Relaxed surfaces of ZnSb3Hf2 (P-4m2)

Miller indices refer to the conventional cell with roughly a = 4.0 Å, c = 8.7 Å. A slab's termination, or an adsorbate's site, needn't be the most stable one. Unless it was free, the lattice is the bulk crystal's, which may come from another functional.

A (001) slab with OH added as an adsorbate (1 H, 8 Hf, 1 O, 12 Sb and 4 Zn atoms), relaxed in r2SCAN with the first 16 atoms held:
26
Lattice="7.8599 0 0 0 7.8599 0 0 0 21.4496" pbc="T T F"
Sb 0 1.965 6.326
Sb 3.93 1.965 6.326
Sb 0 5.895 6.326
Sb 3.93 5.895 6.326
Hf 1.965 0 7.219
Hf 5.895 0 7.219
Hf 1.965 3.93 7.219
Hf 5.895 3.93 7.219
Zn 0 0 9.475
Zn 3.93 0 9.475
Sb 1.965 1.965 9.475
Sb 5.895 1.965 9.475
Zn 0 3.93 9.475
Zn 3.93 3.93 9.475
Sb 1.965 5.895 9.475
Sb 5.895 5.895 9.475
Hf 3.922 5.89 11.637
Hf 3.927 1.961 11.73
Hf 7.844 5.896 11.757
Hf 7.825 1.956 12.217
Sb 2.013 3.987 12.567
Sb 5.809 4 12.617
Sb 2.023 7.795 12.569
Sb 5.802 7.774 12.67
O 0.03 1.98 14.151
H 7.351 1.603 14.846

A (001) slab with OH added as an adsorbate (1 H, 8 Hf, 1 O, 12 Sb and 4 Zn atoms), relaxed in r2SCAN with the first 16 atoms held:
26
Lattice="7.8599 0 0 0 7.8599 0 0 0 21.4496" pbc="T T F"
Sb 0 1.965 6.326
Sb 3.93 1.965 6.326
Sb 0 5.895 6.326
Sb 3.93 5.895 6.326
Hf 1.965 0 7.219
Hf 5.895 0 7.219
Hf 1.965 3.93 7.219
Hf 5.895 3.93 7.219
Zn 0 0 9.475
Zn 3.93 0 9.475
Sb 1.965 1.965 9.475
Sb 5.895 1.965 9.475
Zn 0 3.93 9.475
Zn 3.93 3.93 9.475
Sb 1.965 5.895 9.475
Sb 5.895 5.895 9.475
Hf 7.79 1.77 11.743
Hf 3.932 2.169 11.728
Hf 3.932 5.691 11.728
Hf 7.79 6.09 11.743
Sb 5.635 0 12.483
Sb 1.778 3.93 12.483
Sb 6.054 3.93 12.766
O 0.613 0 12.985
Sb 2.999 0 13.443
H 0.178 0 13.849

A (001) slab (8 Hf, 12 Sb and 4 Zn atoms), relaxed in r2SCAN with the first 16 atoms held:
24
Lattice="7.8599 0 0 0 7.8599 0 0 0 21.4496" pbc="T T F"
Sb 0 1.965 6.326
Sb 3.93 1.965 6.326
Sb 0 5.895 6.326
Sb 3.93 5.895 6.326
Hf 1.965 0 7.219
Hf 5.895 0 7.219
Hf 1.965 3.93 7.219
Hf 5.895 3.93 7.219
Zn 0 0 9.475
Zn 3.93 0 9.475
Sb 1.965 1.965 9.475
Sb 5.895 1.965 9.475
Zn 0 3.93 9.475
Zn 3.93 3.93 9.475
Sb 1.965 5.895 9.475
Sb 5.895 5.895 9.475
Hf 0.002 1.97 11.722
Hf 3.933 1.972 11.724
Hf 0.002 5.902 11.725
Hf 3.935 5.9 11.726
Sb 1.97 0.007 12.611
Sb 5.897 0.008 12.622
Sb 1.967 3.935 12.61
Sb 5.899 3.935 12.623
